Relaxed structures from a DFT study of interstitial O near the interface of amorphous HfO2 on amorphous SiO2

They can include metastable forms and reference structures, such as a clean host or a free molecule. Learned potentials proposed many of the starting structures, and made any amorphous part.

A periodic cell (Hf40O151Si35, charge -1, net moment 1 μB), relaxed in r2SCAN:
226
Lattice="11 0 0 0 11 0 0 0 24.3671" pbc="T T T"
O 7.047 3.7 0.051
Hf 8.035 7.347 0.147
Si 7.998 2.381 0.176
Hf 3.171 10.735 0.2
O 0.85 8.684 0.385
O 1.176 3.41 0.636
O 7.036 1.25 0.914
Hf 4.333 7.627 0.917
O 9.296 2.795 1.099
Hf 10.797 10.235 1.103
Hf 10.528 4.602 1.182
O 6.255 8.027 1.242
O 1.529 0.27 1.341
O 9.054 8.735 1.36
O 8.645 5.865 1.539
Hf 7.296 10.096 1.477
O 9.123 0.165 1.923
O 3.962 0.858 1.875
O 3.305 9.228 1.909
Hf 2.256 2.152 2.054
O 0.589 5.946 2.263
O 4.246 3.35 2.462
O 3.439 6.681 2.474
Hf 5.676 1.926 2.671
O 0.219 9.108 2.885
O 5.836 10.767 2.902
O 0.264 1.746 3.02
O 7.402 2.994 2.979
Hf 9.278 1.891 3.084
O 9.823 4.154 3.241
Hf 7.854 4.975 3.246
Hf 1.674 7.68 3.185
O 7.588 9.154 3.283
O 1.825 3.701 3.389
Hf 9.378 8.282 3.382
Hf 3.691 10.476 3.482
Hf 3.889 4.995 3.631
O 5.929 5.454 3.656
O 2.574 1.06 3.947
O 8.195 0.586 4.322
Hf 0.402 5.061 4.3
O 8.343 6.68 4.335
O 10.931 7.147 4.418
O 2.707 8.805 4.508
O 5.382 1.685 4.619
O 2.189 6.045 4.623
Hf 6.674 10.098 4.822
Hf 1.118 2.028 4.974
O 9.974 2.321 5.199
O 4.682 10.183 5.192
O 9.3 9.111 5.282
O 3.902 3.905 5.355
O 6.145 8.18 5.421
O 7.637 4.433 5.453
O 0.292 0.198 5.647
O 4.458 6.321 5.601
Hf 6.502 6.224 5.681
O 1.256 3.905 5.798
O 10.177 5.32 6.015
Hf 9.195 0.37 6.054
Hf 4.11 8.381 6.117
Hf 9.809 7.32 6.204
Hf 4.453 2.187 6.311
O 2.434 1.653 6.615
Hf 9.093 3.632 6.562
Hf 2.752 5.183 6.587
O 7.295 10.66 6.669
O 8.032 6.801 7.056
O 0.444 8.056 7.138
O 8.359 1.847 7.15
Hf 0.828 10.096 7.178
O 2.771 9.72 7.346
O 4.884 0.553 7.524
O 3.149 7.038 7.475
O 5.901 2.882 7.581
O 9.809 10.322 7.734
O 5.08 8.748 7.883
O 0.009 3.057 8.002
O 3.402 3.707 7.952
O 1.24 5.528 8.031
O 5.815 5.764 8.064
Hf 6.765 0.977 8.212
Hf 1.831 2.249 8.486
O 8.801 4.246 8.484
O 0.891 0.456 8.66
Hf 1.653 7.433 8.793
Hf 7.78 6.032 8.931
Hf 4.016 10.337 8.935
Hf 5.105 4.004 9.22
Hf 10.819 4.635 9.232
O 9.771 6.494 9.279
Hf 4.89 7.367 9.319
O 3.324 1.267 9.494
O 8.431 1.109 9.635
O 0.41 8.949 9.608
O 6.092 10.441 9.585
O 3.178 8.493 9.668
Hf 10.101 10.784 9.708
O 6.927 7.587 9.81
O 3.795 5.784 9.92
O 5.964 2.194 10.035
O 6.87 4.619 10.18
O 1.388 3.543 10.27
O 1.066 6.284 10.508
Hf 7.977 2.904 10.556
O 9.046 9.262 10.642
O 9.838 3.697 10.892
Hf 10.402 7.676 10.909
O 3.991 3.631 10.998
Hf 7.045 9.351 10.984
O 10.84 0.905 11.111
O 5.12 8.319 11.291
O 3.886 10.575 11.261
Hf 4.197 1.66 11.37
Hf 2.592 5.06 11.425
Hf 0.276 2.611 11.88
O 9.003 6.635 11.963
Si 4.178 9.295 12.2
O 7.334 10.879 12.17
O 2.374 1.88 12.326
O 7.846 2.427 12.424
O 0.348 7.985 12.585
O 5.421 1.563 12.896
Si 6.985 1.186 13.04
O 1.033 4.354 12.955
O 3.498 5.897 12.974
O 7.269 8.213 12.996
O 2.939 8.679 13.036
Si 8.414 7.083 13.373
O 5.21 9.743 13.407
Si 1.859 1.428 13.83
O 0.329 1.903 13.763
O 2.007 10.859 14.008
Si 0.067 7.663 14.13
O 7.735 5.904 14.242
Si 6.16 8.675 14.152
O 9.654 4.175 14.264
Si 4.328 6.035 14.342
O 9.467 7.856 14.344
Si 0.251 4.595 14.4
O 5.356 7.309 14.405
Si 2.338 9.353 14.398
O 7.4 0.928 14.583
O 5.091 4.613 14.579
O 0.428 6.178 14.612
O 2.805 2.177 14.884
O 1 8.666 14.974
Si 8.435 4.773 15.178
O 7.03 9.393 15.313
O 3.429 9.312 15.591
O 3.449 6.275 15.701
O 7.239 3.825 15.766
O 0.739 3.921 15.783
Si 7.638 10.869 15.759
Si 5.615 3.92 15.956
O 9.19 10.95 16.244
O 4.948 2.467 16.27
Si 3.395 2.011 16.378
O 9.21 5.418 16.444
O 0.291 1.484 16.828
O 3.08 0.524 16.903
O 6.811 0.283 17.076
Si 0.895 2.991 17.092
Si 3.352 9.951 17.078
O 5.068 4.847 17.189
Si 4.173 6.212 17.159
Si 10 0.698 17.446
O 2.498 2.945 17.357
O 5.245 7.399 17.414
O 4.739 9.884 17.824
Si 8.912 5.753 17.994
O 2.334 9.071 17.975
O 7.526 6.513 18.058
O 9.152 1.857 18.237
Si 6.18 10.376 18.236
O 3.058 6.46 18.298
O 0.154 3.535 18.433
Si 6.407 7.517 18.54
O 7.02 9.018 18.523
O 10.076 6.676 18.591
O 10.372 10.605 18.577
O 8.71 4.386 18.819
Si 2.581 7.849 19.033
Si 9.7 3.147 19.068
O 6.043 0.244 19.562
O 1.23 7.472 19.761
O 5.91 7.09 20.026
Si 10.664 7.278 19.969
O 3.668 8.349 20.13
Si 10.001 10.308 20.14
O 9.989 8.703 20.324
O 8.496 10.795 20.498
Si 7.085 0.526 20.745
O 9.722 2.905 20.678
O 7.261 2.117 20.802
O 0.034 0.172 21.038
O 10.428 6.184 21.144
Si 4.743 7.569 21.056
Si 8.413 2.876 21.639
O 3.964 6.322 21.724
O 7.835 4.34 21.979
O 1.239 8.997 22.024
O 6.381 0.032 22.103
O 5.445 8.547 22.155
Si 0.613 0.496 22.521
O 0.921 2.119 22.617
O 5.227 4.244 22.63
O 2.626 4.189 22.828
Si 10.607 6.293 22.753
Si 3.921 5.181 22.893
O 2.087 10.841 22.864
O 8.573 2.059 23.049
Si 6.098 9.754 23.019
Si 6.714 4.639 23.115
O 1.167 6.707 23.078
O 9.561 7.384 23.291
Si 1.609 8.236 23.406
O 6.813 6.181 23.496
Si 1.934 2.932 23.58
O 10.339 4.953 23.624
O 10.578 0.028 23.663
O 3.174 8.516 23.812
O 7.474 9.342 23.795
O 3.006 1.931 24.293
O 4.057 5.92 24.316
O 5.167 10.215 24.278

A periodic cell (Hf40O151Si35, charge -1, net moment 1 μB), relaxed in r2SCAN:
226
Lattice="11 0 0 0 11 0 0 0 24.3671" pbc="T T T"
Si 8.142 2.38 0.08
Hf 7.746 7.339 0.222
O 0.617 8.988 0.514
O 7.287 1.117 0.629
O 1.122 3.463 0.62
O 9.337 2.874 1.098
Hf 4.15 7.706 1.119
Hf 10.512 4.783 1.167
O 4.799 9.849 1.217
O 6.044 7.393 1.426
O 2.057 0.173 1.488
O 8.618 5.83 1.474
O 8.701 8.709 1.472
Hf 7.237 10.259 1.545
Hf 0.031 10.616 1.543
O 4.218 1.25 1.683
Hf 2.338 2.255 2.002
O 9.115 0.148 2.126
O 0.543 5.933 2.42
O 4.039 3.504 2.624
O 3.239 6.53 2.555
O 2.915 8.877 2.56
O 0.266 1.46 2.803
O 7.368 3.024 2.9
O 5.94 0.174 3.012
Hf 5.574 2.185 3.007
O 0.083 9.119 3.014
Hf 3.786 10.587 2.981
Hf 9.269 1.945 3.109
Hf 7.805 5.025 3.176
O 9.719 4.198 3.25
Hf 9.203 8.357 3.414
O 7.411 9.307 3.435
O 1.515 3.536 3.546
Hf 1.569 7.687 3.469
O 5.883 5.39 3.746
O 2.745 1.179 3.834
Hf 3.877 5.142 3.803
O 8.156 6.731 4.286
O 8.165 0.727 4.42
Hf 0.271 5.008 4.378
O 10.707 7.082 4.471
O 2.073 5.96 4.802
O 4.439 10.033 4.836
O 5.448 1.76 4.923
Hf 1.226 1.926 4.945
Hf 6.482 10.294 4.885
O 10.081 2.412 5.114
O 2.109 8.666 5.2
O 9.323 9.115 5.338
O 0.27 0.165 5.422
O 3.79 3.888 5.449
O 7.618 4.446 5.452
O 6.097 8.282 5.521
Hf 6.507 6.323 5.65
O 4.419 6.372 5.608
O 1.257 3.848 5.925
Hf 9.238 0.284 6.032
O 10.164 5.291 6.132
Hf 4.061 8.434 6.169
Hf 9.783 7.332 6.285
Hf 4.388 2.246 6.543
Hf 9.037 3.592 6.529
O 2.404 1.616 6.64
Hf 2.793 5.206 6.739
Hf 1.018 9.813 6.681
O 7.316 10.641 6.703
O 7.997 6.781 7.07
O 8.472 1.775 7.167
O 0.42 7.945 7.262
O 2.846 9.694 7.425
O 4.926 0.499 7.517
O 3.239 7.023 7.616
O 9.883 10.131 7.623
O 5.967 2.853 7.726
O 0.084 3.095 7.87
O 5.106 8.749 7.923
O 3.44 3.668 8.024
O 1.275 5.551 8.09
O 5.799 5.732 8.131
O 0.958 0.193 8.248
Hf 6.832 0.936 8.225
O 8.819 4.202 8.467
Hf 1.679 1.99 8.63
Hf 7.772 5.972 8.941
Hf 1.697 7.462 8.896
Hf 4.063 10.323 8.995
Hf 10.826 4.638 9.189
Hf 5.115 3.991 9.31
O 9.761 6.464 9.297
Hf 4.921 7.354 9.334
O 3.343 1.232 9.517
Hf 10.29 10.667 9.47
O 8.493 1.062 9.645
O 6.147 10.434 9.6
O 0.474 8.941 9.731
O 6.972 7.553 9.823
O 3.223 8.507 9.755
O 3.819 5.775 9.973
O 5.977 2.151 10.143
O 1.416 3.611 10.235
O 6.911 4.577 10.223
O 0.296 1.196 10.36
Hf 7.995 2.832 10.567
O 1.069 6.319 10.563
O 9.097 9.279 10.576
O 9.854 3.662 10.853
Hf 10.38 7.671 10.937
Hf 7.117 9.34 10.97
O 4.008 3.605 11.06
O 5.189 8.312 11.303
O 3.949 10.569 11.294
Hf 4.281 1.639 11.421
Hf 2.597 5.046 11.417
Hf 0.323 2.591 11.758
O 9.037 6.619 12.033
Si 4.223 9.264 12.206
O 7.352 10.826 12.216
O 2.4 1.837 12.284
O 7.938 2.347 12.442
O 0.27 8.172 12.6
O 1.018 4.267 12.892
O 5.487 1.553 12.97
O 3.49 5.88 12.965
O 7.285 8.203 13.024
O 2.969 8.615 13.004
Si 7.049 1.14 13.09
Si 8.417 7.077 13.426
O 5.211 9.722 13.445
O 0.264 1.702 13.55
Si 1.824 1.342 13.743
O 2.022 10.784 13.944
Si 0.042 7.71 14.117
O 9.646 4.136 14.225
Si 6.167 8.654 14.174
Si 0.229 4.602 14.309
O 7.732 5.885 14.265
Si 4.336 6.009 14.317
O 0.414 6.186 14.422
O 5.362 7.281 14.404
O 9.453 7.856 14.417
Si 2.364 9.289 14.364
O 5.106 4.589 14.536
O 7.504 0.873 14.625
O 2.699 2.13 14.833
O 1.04 8.616 14.995
Si 8.438 4.729 15.161
O 7.035 9.354 15.352
O 3.458 9.283 15.551
O 7.236 3.785 15.748
O 0.782 3.989 15.688
O 3.421 6.217 15.654
Si 7.678 10.812 15.814
Si 5.604 3.876 15.91
O 4.906 2.425 16.177
Si 3.349 1.977 16.306
O 9.23 10.826 16.34
O 9.257 5.376 16.401
O 0.288 1.565 16.619
O 3.025 0.495 16.849
Si 0.899 3.044 16.985
Si 3.325 9.925 17.029
O 6.814 0.259 17.1
O 5.05 4.797 17.147
Si 4.132 6.148 17.113
O 2.492 2.949 17.287
Si 10.101 0.742 17.374
O 5.171 7.367 17.357
O 4.696 9.89 17.8
Si 8.889 5.764 17.925
O 7.497 6.515 17.88
O 2.305 9.012 17.893
O 9.174 1.914 18.037
O 2.999 6.381 18.238
Si 6.14 10.339 18.231
O 0.14 3.574 18.326
Si 6.365 7.465 18.448
O 6.963 8.966 18.48
O 10.025 6.679 18.582
O 10.792 10.868 18.572
O 8.659 4.401 18.744
Si 9.672 3.172 18.931
Si 2.553 7.791 18.949
O 5.992 0.146 19.605
O 1.212 7.461 19.719
O 8.606 10.975 19.776
O 5.885 6.981 19.916
Si 10.637 7.335 19.924
O 3.654 8.296 20.025
Si 10.098 10.422 19.986
O 10.058 8.828 20.142
O 9.645 2.881 20.527
Si 7.264 0.347 20.566
Si 4.72 7.481 20.941
O 7.234 1.892 20.958
O 10.324 6.415 21.212
O 10.755 0.106 21.302
Si 8.383 2.85 21.553
O 3.923 6.245 21.587
O 7.638 4.252 21.806
O 7.265 10.322 21.787
O 5.38 8.446 22.048
O 0.926 2.131 22.55
O 0.912 7.819 22.637
Si 0.402 0.587 22.709
Si 6.102 9.73 22.717
O 5.069 4.248 22.791
O 2.473 4.334 22.798
Si 10.531 6.892 22.769
Si 3.812 5.284 22.896
O 1.717 10.54 22.933
O 8.843 2.222 22.974
O 5.018 10.893 22.966
Si 6.632 4.578 23.052
O 9.246 7.673 23.282
O 6.797 6.12 23.365
Si 1.843 3.049 23.532
Si 1.53 8.965 23.588
O 10.737 5.62 23.779
O 3.099 8.887 24.006
O 10.599 0.403 24.076
O 6.898 9.267 24.062
O 2.944 2.041 24.166
O 3.804 6.186 24.216
Hf 3.613 0.021 24.309
O 7.094 3.63 24.304

A periodic cell (Hf40O151Si35, net moment 2 μB), relaxed in r2SCAN:
226
Lattice="11 0 0 0 11 0 0 0 24.3671" pbc="T T T"
O 7.021 3.692 0.054
Hf 8.021 7.346 0.132
Si 7.971 2.372 0.166
Hf 3.16 10.729 0.184
O 0.826 8.675 0.383
O 1.166 3.405 0.697
O 7.011 1.246 0.918
Hf 4.321 7.626 0.91
O 9.27 2.788 1.097
Hf 10.775 10.223 1.099
Hf 10.477 4.593 1.159
O 1.521 0.255 1.334
O 6.239 8.025 1.25
O 9.041 8.722 1.362
O 8.637 5.842 1.528
Hf 7.268 10.085 1.47
O 9.091 0.148 1.921
O 3.941 0.852 1.886
O 3.283 9.213 1.922
Hf 2.223 2.1 2.069
O 0.57 5.901 2.288
O 4.177 3.359 2.5
O 3.424 6.676 2.479
Hf 5.64 1.936 2.665
O 0.214 9.106 2.888
O 5.823 10.774 2.91
O 0.229 1.676 3.017
O 7.371 2.991 2.983
Hf 9.244 1.868 3.077
O 9.797 4.125 3.247
Hf 7.846 4.967 3.24
Hf 1.68 7.694 3.2
O 7.572 9.149 3.283
Hf 9.365 8.288 3.384
Hf 3.701 10.455 3.481
O 1.737 3.62 3.567
Hf 3.93 5.035 3.653
O 5.929 5.474 3.666
O 2.53 0.997 3.941
O 8.185 0.578 4.335
Hf 0.348 5.084 4.271
O 8.356 6.67 4.326
O 10.937 7.163 4.422
O 2.723 8.786 4.522
O 5.344 1.7 4.609
O 2.181 6.015 4.644
Hf 6.676 10.099 4.824
Hf 1.068 1.91 4.979
O 9.971 2.292 5.204
O 4.684 10.193 5.205
O 9.275 9.101 5.296
O 3.9 3.929 5.373
O 7.636 4.436 5.449
O 6.157 8.186 5.443
O 4.463 6.345 5.599
O 0.277 0.125 5.673
Hf 6.524 6.23 5.708
O 1.266 3.873 5.778
O 10.199 5.303 6.003
Hf 9.181 0.341 6.076
Hf 4.133 8.411 6.139
Hf 9.832 7.327 6.208
Hf 4.451 2.196 6.319
O 2.431 1.654 6.605
Hf 9.084 3.619 6.557
Hf 2.824 5.245 6.604
O 7.282 10.667 6.677
O 8.058 6.799 7.053
O 0.467 8.052 7.134
O 8.374 1.841 7.169
Hf 0.814 10.087 7.257
O 2.763 9.722 7.386
O 4.882 0.568 7.537
O 3.22 7.051 7.521
O 5.913 2.891 7.579
O 0.079 3.141 7.843
O 9.785 10.308 7.764
O 3.418 3.717 7.946
O 5.101 8.778 7.901
O 1.27 5.555 7.982
O 5.844 5.774 8.039
Hf 6.762 0.989 8.226
Hf 1.862 2.258 8.492
O 8.837 4.256 8.47
O 0.837 0.522 8.678
Hf 1.68 7.448 8.802
Hf 7.801 6.044 8.935
Hf 4.041 10.341 8.963
Hf 5.12 4.01 9.225
Hf 10.842 4.662 9.199
O 9.802 6.509 9.247
Hf 4.908 7.373 9.322
O 3.327 1.271 9.496
O 8.439 1.134 9.648
O 0.434 8.97 9.581
O 6.111 10.461 9.6
O 3.197 8.496 9.691
Hf 10.074 10.816 9.739
O 6.948 7.602 9.797
O 3.825 5.782 9.92
O 5.972 2.21 10.038
O 1.383 3.536 10.226
O 6.887 4.633 10.171
O 1.079 6.272 10.47
Hf 7.985 2.92 10.578
O 9.061 9.267 10.653
O 9.859 3.704 10.852
Hf 10.413 7.687 10.895
O 3.991 3.632 10.993
Hf 7.056 9.356 11.006
O 10.826 0.9 11.157
O 5.139 8.324 11.283
O 3.905 10.581 11.259
Hf 4.203 1.665 11.386
Hf 2.608 5.065 11.434
Hf 0.284 2.622 11.881
O 9.003 6.641 11.918
Si 4.194 9.297 12.199
O 7.366 10.898 12.166
O 2.375 1.892 12.318
O 7.86 2.445 12.44
O 0.379 7.941 12.56
O 5.439 1.568 12.894
O 1.05 4.365 12.94
O 3.517 5.907 12.963
O 7.282 8.214 12.985
O 2.951 8.686 13.025
Si 7.005 1.193 13.052
Si 8.425 7.072 13.343
O 5.238 9.744 13.393
Si 1.865 1.438 13.831
O 0.339 1.928 13.764
O 2.008 10.866 13.984
Si 0.089 7.648 14.114
O 7.746 5.892 14.203
Si 6.179 8.675 14.153
O 9.673 4.183 14.251
Si 4.343 6.038 14.341
O 9.487 7.839 14.305
Si 0.27 4.592 14.402
O 5.372 7.312 14.4
Si 2.344 9.363 14.386
O 7.41 0.927 14.591
O 5.099 4.614 14.569
O 0.459 6.174 14.615
O 2.822 2.18 14.876
O 1.002 8.675 14.946
Si 8.445 4.777 15.163
O 7.053 9.391 15.308
O 3.435 9.321 15.575
O 3.457 6.279 15.691
O 7.249 3.829 15.751
O 0.75 3.915 15.783
Si 7.658 10.866 15.766
Si 5.625 3.92 15.948
O 9.211 10.95 16.241
O 4.964 2.463 16.258
Si 3.41 2.012 16.374
O 9.209 5.438 16.425
O 0.308 1.482 16.831
O 3.088 0.525 16.893
O 6.834 0.272 17.086
Si 0.911 2.989 17.097
Si 3.359 9.952 17.067
O 5.07 4.844 17.177
Si 4.17 6.207 17.156
Si 10.014 0.699 17.448
O 2.515 2.948 17.352
O 5.238 7.394 17.423
O 4.749 9.882 17.805
Si 8.912 5.761 17.98
O 2.34 9.068 17.958
O 7.516 6.5 18.057
O 9.164 1.859 18.234
Si 6.185 10.366 18.238
O 3.047 6.452 18.288
O 0.17 3.532 18.439
Si 6.402 7.506 18.548
O 7.018 9.006 18.536
O 10.068 6.695 18.577
O 10.376 10.607 18.585
O 8.726 4.39 18.802
Si 2.578 7.847 19.018
Si 9.71 3.151 19.064
O 6.032 0.233 19.564
O 1.224 7.485 19.752
O 5.906 7.078 20.035
Si 10.659 7.289 19.957
O 3.664 8.342 20.12
Si 9.994 10.314 20.144
O 9.987 8.709 20.334
O 8.488 10.799 20.501
Si 7.073 0.524 20.743
O 9.71 2.911 20.677
O 7.244 2.116 20.8
O 0.019 0.186 21.049
O 10.427 6.185 21.128
Si 4.73 7.561 21.052
Si 8.397 2.876 21.631
O 3.943 6.321 21.731
O 7.818 4.337 21.985
O 1.229 9.004 22.022
O 6.371 0.029 22.105
O 5.423 8.539 22.162
Si 0.592 0.508 22.531
O 5.202 4.24 22.635
O 0.891 2.131 22.663
Si 10.61 6.28 22.733
O 2.6 4.194 22.864
Si 3.901 5.183 22.898
O 2.069 10.853 22.869
O 8.555 2.057 23.046
Si 6.084 9.748 23.013
Si 6.691 4.632 23.114
O 1.162 6.706 23.07
O 9.553 7.351 23.295
Si 1.592 8.236 23.402
O 6.791 6.173 23.507
Si 1.913 2.939 23.616
O 10.358 4.931 23.603
O 10.56 0.025 23.672
O 3.155 8.528 23.819
O 7.46 9.33 23.792
O 2.986 1.933 24.324
O 4.042 5.923 24.322
O 5.16 10.207 24.286

A periodic cell (Hf40O151Si35, charge -2), relaxed in r2SCAN:
226
Lattice="11 0 0 0 11 0 0 0 24.3671" pbc="T T T"
O 7.023 3.72 0.042
Hf 3.365 10.831 0.119
Si 7.958 2.392 0.18
Hf 8.054 7.35 0.161
O 1.158 3.333 0.583
Hf 4.344 7.624 0.846
O 6.986 1.293 0.93
O 0.968 8.538 0.93
O 9.259 2.799 1.1
Hf 10.577 4.516 1.164
O 6.273 8.032 1.195
O 1.816 0.179 1.446
O 9.037 8.745 1.393
Hf 10.894 10.489 1.427
Hf 7.247 10.087 1.451
O 8.653 5.891 1.569
O 3.58 9.265 1.849
O 9.001 0.169 1.931
O 4.074 0.966 1.869
Hf 2.325 2.162 1.997
O 0.619 5.886 2.238
O 3.42 6.706 2.404
O 4.182 3.432 2.554
Hf 5.662 1.979 2.711
O 0.134 1.373 2.874
O 5.841 10.82 2.925
O 7.375 3.059 2.981
Hf 1.53 7.724 2.966
Hf 9.207 1.88 3.078
O 0.112 9.254 3.117
O 9.801 4.13 3.233
Hf 7.897 5.005 3.238
O 7.501 9.145 3.288
O 1.48 3.486 3.358
Hf 9.305 8.318 3.378
Hf 3.681 10.481 3.4
Hf 3.993 5.159 3.648
O 5.978 5.554 3.652
O 2.599 1.11 3.918
O 8.141 0.596 4.33
Hf 0.403 5.031 4.279
O 10.883 7.119 4.323
O 8.322 6.703 4.39
O 2.691 8.761 4.36
O 2.194 5.974 4.575
O 5.424 1.703 4.665
Hf 6.615 10.124 4.813
Hf 1.108 1.992 4.911
O 9.962 2.306 5.142
O 4.615 10.191 5.158
O 3.879 3.903 5.314
O 9.237 9.124 5.311
O 6.095 8.199 5.421
O 7.624 4.444 5.481
O 0.263 0.175 5.634
O 4.455 6.31 5.554
Hf 6.52 6.257 5.691
O 1.246 3.868 5.795
Hf 9.174 0.342 6.029
O 10.177 5.308 5.998
Hf 4.042 8.383 6.03
Hf 9.795 7.309 6.145
Hf 4.425 2.205 6.291
Hf 9.094 3.618 6.536
Hf 2.724 5.16 6.533
O 2.399 1.639 6.585
O 7.267 10.658 6.672
O 8.356 1.839 7.129
O 8.042 6.823 7.065
O 0.42 8.043 7.106
Hf 0.794 10.085 7.163
O 2.74 9.71 7.301
O 3.116 7.029 7.415
O 4.86 0.557 7.503
O 5.886 2.881 7.577
O 9.786 10.328 7.736
O 5.037 8.743 7.836
O 3.39 3.695 7.929
O 10.99 3.038 8.006
O 1.224 5.511 8.019
O 5.809 5.77 8.038
Hf 6.75 0.973 8.181
Hf 1.818 2.238 8.447
O 8.793 4.241 8.464
O 0.885 0.44 8.655
Hf 1.641 7.419 8.752
Hf 7.778 6.025 8.918
Hf 3.993 10.33 8.886
Hf 5.09 4.003 9.196
Hf 10.812 4.626 9.221
O 9.758 6.475 9.3
Hf 4.882 7.373 9.272
O 3.308 1.267 9.477
O 8.415 1.102 9.619
O 3.162 8.484 9.633
O 0.396 8.935 9.584
O 6.072 10.431 9.555
Hf 10.09 10.78 9.697
O 6.914 7.585 9.787
O 3.789 5.786 9.896
O 5.947 2.192 10.03
O 6.858 4.614 10.159
O 1.383 3.547 10.264
Hf 7.968 2.899 10.528
O 1.069 6.285 10.493
O 9.04 9.252 10.633
O 9.829 3.689 10.883
Hf 10.405 7.669 10.897
Hf 7.032 9.348 10.95
O 3.984 3.633 10.985
O 10.822 0.903 11.107
O 3.875 10.575 11.243
Hf 4.2 1.657 11.34
O 5.11 8.319 11.268
Hf 2.591 5.066 11.406
Hf 0.277 2.611 11.861
O 9.012 6.627 11.969
O 7.322 10.874 12.141
Si 4.175 9.298 12.179
O 2.375 1.882 12.311
O 7.837 2.425 12.398
O 0.359 7.973 12.575
O 5.417 1.554 12.884
O 1.015 4.356 12.95
Si 6.984 1.181 13.015
O 3.484 5.892 12.982
O 7.267 8.211 12.975
O 2.939 8.684 13.024
Si 8.417 7.091 13.369
O 5.209 9.744 13.388
Si 1.861 1.436 13.814
O 0.33 1.907 13.752
O 2.006 10.866 14.002
Si 0.072 7.661 14.12
Si 6.162 8.678 14.129
O 9.64 4.185 14.281
O 7.738 5.928 14.26
Si 4.321 6.046 14.346
O 9.473 7.873 14.332
Si 0.242 4.592 14.398
O 5.351 7.318 14.389
Si 2.34 9.359 14.386
O 7.438 0.917 14.549
O 5.09 4.63 14.592
O 0.421 6.178 14.617
O 2.809 2.186 14.869
O 1.006 8.666 14.962
Si 8.435 4.8 15.201
O 7.043 9.389 15.286
O 3.43 9.319 15.579
O 3.465 6.299 15.719
Si 7.658 10.864 15.734
O 0.728 3.912 15.781
O 7.238 3.851 15.786
Si 5.613 3.937 15.968
O 4.95 2.481 16.263
O 9.197 10.928 16.261
Si 3.397 2.025 16.363
O 9.21 5.451 16.462
O 0.294 1.468 16.826
O 3.099 0.536 16.887
O 6.8 0.29 17.024
Si 0.889 2.979 17.09
Si 3.364 9.965 17.064
O 5.058 4.85 17.207
Si 4.191 6.235 17.179
O 2.495 2.949 17.344
O 5.307 7.382 17.424
Si 10.017 0.671 17.468
O 4.755 9.876 17.799
Si 8.961 5.746 18.032
O 2.348 9.103 17.976
O 9.162 1.83 18.25
O 7.61 6.56 18.151
Si 6.189 10.395 18.205
O 3.077 6.514 18.315
O 0.153 3.517 18.433
O 7.034 9.048 18.519
O 10.184 6.588 18.637
Si 6.445 7.538 18.573
O 10.415 10.59 18.597
O 8.712 4.357 18.805
Si 9.705 3.123 19.084
Si 2.606 7.904 19.056
O 6.065 0.299 19.504
O 1.263 7.589 19.825
O 5.921 7.124 20.049
Si 10.711 7.268 20.013
O 3.698 8.399 20.148
Si 10.028 10.27 20.166
O 9.939 8.655 20.295
O 8.517 10.797 20.45
Si 7.11 0.526 20.699
O 9.729 2.901 20.691
O 7.276 2.113 20.802
O 0.056 0.05 21.111
Si 4.733 7.564 21.079
O 10.555 6.179 21.198
Si 8.422 2.867 21.658
O 3.931 6.297 21.672
O 7.837 4.333 21.982
O 6.392 10.967 22.02
O 5.423 8.498 22.225
Si 0.795 0.081 22.608
O 0.976 1.913 22.604
O 5.219 4.252 22.589
O 0.766 9.28 22.674
O 2.587 4.144 22.769
Si 3.875 5.147 22.849
Si 10.651 6.311 22.815
O 2.454 10.983 22.802
Si 6.176 9.719 22.987
O 8.543 2.042 23.064
Si 6.698 4.654 23.102
O 1.147 6.781 23.276
O 9.545 7.363 23.284
Si 1.915 2.829 23.492
O 6.811 6.19 23.497
O 10.35 4.944 23.639
Si 1.464 8.319 23.722
O 7.554 9.323 23.742
O 3.091 8.574 23.856
O 10.817 0.117 23.958
O 3.083 2.019 24.329
O 4.018 5.902 24.257
O 5.323 10.239 24.277
